Relaxed structures: Fm-3m LiI(100) on I-42d MgSiAs2(101)

4 cells of LiI(100) on 2 of MgSiAs2(101), with [001] along [010]; the film is strained by +2.1% and −1.2% in the plane and −0.1% along its normal. The learned potential PET-MAD placed the film on the substrate, for up to three pairs of terminations. DFT then relaxed up to 6 Å on each side of the interface, with the rest of the substrate held and the rest of the film rigid, and the same atoms of each slab alone.

The interface (40 As, 28 I, 28 Li, 20 Mg and 20 Si atoms), relaxed in r2SCAN+rVV10:
136
Lattice="5.9008 0 0 0 12.1927 0 0 0 60.48" pbc="T T F"
As 1.973 11.892 7.072
Mg 0.703 9.879 7.912
Mg 0.472 1.369 8.347
As 1.628 3.747 8.654
As 4.248 9.484 8.845
Si 2.984 11.473 9.113
As 1.258 7.453 9.608
Si 0.31 5.349 9.683
As 4.251 1.155 9.873
Si 3 3.054 10.467
Si 5.794 9.175 10.591
As 1.496 10.916 10.949
As 4.375 4.934 10.982
Mg 2.864 6.967 11.686
Mg 0.037 0.71 11.832
As 1.713 2.647 12.424
As 4.6 8.711 12.521
Mg 0 4.532 13.097
Mg 2.95 10.628 13.097
As 4.426 0.419 13.928
As 1.475 6.516 13.928
Si 2.95 2.197 14.388
Si 0 8.294 14.388
As 4.213 4.079 15.033
As 1.262 10.175 15.033
Si 2.95 5.96 15.678
Si 0 12.056 15.678
As 1.475 1.641 16.138
As 4.426 7.738 16.138
Mg 0 3.625 16.969
Mg 2.95 9.722 16.969
As 1.688 5.507 17.615
As 4.638 11.603 17.615
Mg 2.95 1.291 18.26
Mg 0 7.388 18.26
As 4.426 3.275 19.092
As 1.475 9.372 19.092
Si 2.95 5.053 19.551
Si 0 11.15 19.551
As 1.262 0.838 20.197
As 4.213 6.934 20.197
Si 0 2.719 20.842
Si 2.95 8.815 20.842
As 1.475 4.497 21.302
As 4.426 10.594 21.302
Mg 2.95 0.385 22.133
Mg 0 6.481 22.133
As 4.638 2.266 22.779
As 1.688 8.362 22.779
Mg 2.95 4.147 23.424
Mg 0 10.243 23.424
As 1.475 0.035 24.256
As 4.426 6.131 24.256
Si 0 1.813 24.715
Si 2.95 7.909 24.715
As 1.262 3.694 25.361
As 4.213 9.79 25.361
Si 0 5.575 26.006
Si 2.95 11.671 26.006
As 4.426 1.257 26.465
As 1.475 7.353 26.465
Mg 2.95 3.241 27.297
Mg 0 9.337 27.297
As 1.691 11.226 27.933
As 4.649 5.12 27.96
Mg 2.977 7.049 28.546
Mg 5.82 0.785 28.683
As 1.39 2.852 29.398
As 4.426 9.032 29.401
Si 0.03 4.735 29.906
Si 2.908 10.789 29.9
As 1.282 6.628 30.496
Si 3.265 2.402 30.612
As 4.245 0.358 30.792
Si 0 8.54 31.189
As 1.288 10.498 31.595
As 4.612 3.931 31.713
Mg 3.342 6.178 31.964
As 4.844 7.863 33.107
Mg 3.107 9.659 33.199
I 4.398 11.53 35.266
I 1.508 2.281 35.398
Li 4.461 2.279 35.595
Li 4.861 8.049 35.634
I 4.446 5.173 35.71
I 1.758 8.46 35.658
Li 1.414 11.567 35.709
Li 1.473 5.142 35.808
Li 1.55 2.293 38.422
I 4.497 2.193 38.544
Li 4.476 11.39 38.527
I 1.539 11.455 38.531
I 1.543 5.315 38.607
Li 4.484 5.266 38.567
Li 1.654 8.435 38.576
I 4.587 8.405 38.563
I 1.565 2.265 41.532
Li 4.516 2.265 41.532
Li 1.565 5.314 41.532
I 4.516 5.314 41.532
I 1.565 8.362 41.532
Li 4.516 8.362 41.532
Li 1.565 11.41 41.532
I 4.516 11.41 41.532
Li 1.565 2.265 44.515
I 4.516 2.265 44.515
I 1.565 5.314 44.515
Li 4.516 5.314 44.515
Li 1.565 8.362 44.515
I 4.516 8.362 44.515
I 1.565 11.41 44.515
Li 4.516 11.41 44.515
I 1.565 2.265 47.498
Li 4.516 2.265 47.498
Li 1.565 5.314 47.498
I 4.516 5.314 47.498
I 1.565 8.362 47.498
Li 4.516 8.362 47.498
Li 1.565 11.41 47.498
I 4.516 11.41 47.498
I 4.521 2.266 50.41
I 1.571 5.314 50.41
I 4.521 8.362 50.41
I 1.571 11.41 50.41
Li 1.578 2.28 50.538
Li 4.529 5.328 50.538
Li 1.578 8.376 50.538
Li 4.529 11.424 50.538
Li 4.516 2.273 53.201
Li 1.565 5.322 53.201
Li 4.516 8.37 53.201
Li 1.565 11.418 53.201
I 1.566 2.266 53.461
I 4.516 5.314 53.461
I 1.566 8.362 53.461
I 4.516 11.41 53.461

The strained slab of Fm-3m LiI(100) alone (28 I and 28 Li atoms), relaxed in r2SCAN+rVV10:
56
Lattice="5.9008 0 0 0 12.1927 0 0 0 32" pbc="T T F"
I 0.34 5.145 7.045
I 3.29 8.2 7.046
I 0.339 11.235 7.049
I 3.288 2.092 7.054
Li 0.355 2.204 7.331
Li 3.296 5.175 7.323
Li 0.337 8.271 7.322
Li 3.279 11.298 7.325
Li 3.296 2.105 9.978
Li 0.339 5.161 9.977
Li 3.291 8.202 9.956
Li 0.34 11.241 9.954
I 0.346 2.098 10.116
I 3.29 5.146 10.108
I 0.341 8.186 10.109
I 3.291 11.237 10.112
Li 0.34 2.099 13.026
I 3.29 2.099 13.026
I 0.34 5.147 13.026
Li 3.29 5.147 13.026
Li 0.34 8.195 13.026
I 3.29 8.195 13.026
I 0.34 11.244 13.026
Li 3.29 11.244 13.026
I 0.34 2.099 16.009
Li 3.29 2.099 16.009
Li 0.34 5.147 16.009
I 3.29 5.147 16.009
I 0.34 8.195 16.009
Li 3.29 8.195 16.009
Li 0.34 11.244 16.009
I 3.29 11.244 16.009
Li 0.34 2.099 18.992
I 3.29 2.099 18.992
I 0.34 5.147 18.992
Li 3.29 5.147 18.992
Li 0.34 8.195 18.992
I 3.29 8.195 18.992
I 0.34 11.244 18.992
Li 3.29 11.244 18.992
I 0.345 2.099 21.903
I 3.296 5.147 21.903
I 0.345 8.195 21.903
I 3.296 11.244 21.903
Li 3.303 2.113 22.032
Li 0.353 5.161 22.032
Li 3.303 8.209 22.032
Li 0.353 11.258 22.032
Li 0.34 2.107 24.695
Li 3.29 5.155 24.695
Li 0.34 8.203 24.695
Li 3.29 11.251 24.695
I 3.291 2.099 24.954
I 0.34 5.148 24.954
I 3.291 8.196 24.954
I 0.34 11.244 24.954

The interface (40 As, 28 I, 28 Li, 20 Mg and 20 Si atoms), relaxed in r2SCAN+rVV10:
136
Lattice="5.9008 0 0 0 12.1927 0 0 0 60.48" pbc="T T F"
As 3.879 5.137 7.445
Mg 3.267 7.622 8.263
As 4.473 9.982 8.442
Mg 0.896 1.239 8.532
As 1.822 3.892 8.57
Si 2.836 11.668 9.034
Si 5.691 5.374 9.094
As 1.031 7.398 9.579
As 4.349 1.261 9.756
Si 5.776 9.337 10.341
Si 3.106 3.167 10.485
As 1.506 10.967 10.916
As 4.457 4.982 11.04
Mg 2.785 6.966 11.651
Mg 0.028 0.725 11.796
As 1.72 2.644 12.344
As 4.617 8.751 12.353
Mg 0 4.532 13.036
Mg 2.95 10.628 13.036
As 4.426 0.419 13.867
As 1.475 6.516 13.867
Si 2.95 2.197 14.327
Si 0 8.294 14.327
As 4.213 4.079 14.972
As 1.262 10.175 14.972
Si 2.95 5.96 15.618
Si 0 12.056 15.618
As 1.475 1.641 16.077
As 4.426 7.738 16.077
Mg 0 3.625 16.909
Mg 2.95 9.722 16.909
As 1.688 5.507 17.554
As 4.638 11.603 17.554
Mg 2.95 1.291 18.2
Mg 0 7.388 18.2
As 4.426 3.275 19.031
As 1.475 9.372 19.031
Si 2.95 5.053 19.491
Si 0 11.15 19.491
As 1.262 0.838 20.136
As 4.213 6.934 20.136
Si 0 2.719 20.781
Si 2.95 8.815 20.781
As 1.475 4.497 21.241
As 4.426 10.594 21.241
Mg 2.95 0.385 22.072
Mg 0 6.481 22.072
As 4.638 2.266 22.718
As 1.688 8.362 22.718
Mg 2.95 4.147 23.363
Mg 0 10.243 23.363
As 1.475 0.035 24.195
As 4.426 6.131 24.195
Si 0 1.813 24.654
Si 2.95 7.909 24.654
As 1.262 3.694 25.3
As 4.213 9.79 25.3
Si 0 5.575 25.945
Si 2.95 11.671 25.945
As 4.426 1.257 26.404
As 1.475 7.353 26.404
Mg 2.95 3.241 27.236
Mg 0 9.337 27.236
As 1.618 11.262 27.873
As 4.67 5.113 27.955
Mg 2.866 6.928 28.567
Mg 5.742 0.878 28.657
As 1.502 2.854 29.233
As 4.383 8.948 29.251
Si 2.828 10.627 29.785
Si 0.083 4.588 29.879
As 1.276 6.504 30.648
As 3.993 0.284 30.68
Si 2.75 2.295 31.125
Si 5.667 8.296 31.18
As 1.458 9.965 31.62
As 4.735 3.748 31.793
Mg 3.183 7.965 32.068
Mg 0.124 12.117 32.292
As 0.837 2.413 32.67
I 3.212 8.125 35.028
I 0.216 11.124 35.124
I 3.433 2.024 35.248
Li 0.521 2.483 35.24
Li 3.362 4.939 35.187
I 0.361 5.303 35.271
Li 0.254 8.16 35.275
Li 3.171 11.334 35.353
Li 3.332 2.116 38.141
Li 0.345 5.184 38.133
I 0.378 2.077 38.189
I 3.296 5.164 38.188
Li 3.26 8.135 38.244
I 0.311 8.249 38.183
I 3.25 11.181 38.173
Li 0.293 11.293 38.215
Li 0.336 2.1 41.158
I 3.286 2.1 41.158
I 0.336 5.148 41.158
Li 3.286 5.148 41.158
Li 0.336 8.196 41.158
I 3.286 8.196 41.158
I 0.336 11.245 41.158
Li 3.286 11.245 41.158
I 0.336 2.1 44.141
Li 3.286 2.1 44.141
Li 0.336 5.148 44.141
I 3.286 5.148 44.141
I 0.336 8.196 44.141
Li 3.286 8.196 44.141
Li 0.336 11.245 44.141
I 3.286 11.245 44.141
Li 0.336 2.1 47.124
I 3.286 2.1 47.124
I 0.336 5.148 47.124
Li 3.286 5.148 47.124
Li 0.336 8.196 47.124
I 3.286 8.196 47.124
I 0.336 11.245 47.124
Li 3.286 11.245 47.124
I 0.341 2.1 50.036
I 3.292 5.148 50.036
I 0.341 8.197 50.036
I 3.292 11.245 50.036
Li 3.299 2.114 50.164
Li 0.349 5.162 50.164
Li 3.299 8.21 50.164
Li 0.349 11.259 50.164
Li 0.336 2.108 52.827
Li 3.286 5.156 52.827
Li 0.336 8.204 52.827
Li 3.286 11.252 52.827
I 3.287 2.1 53.087
I 0.336 5.149 53.087
I 3.287 8.197 53.087
I 0.336 11.245 53.087
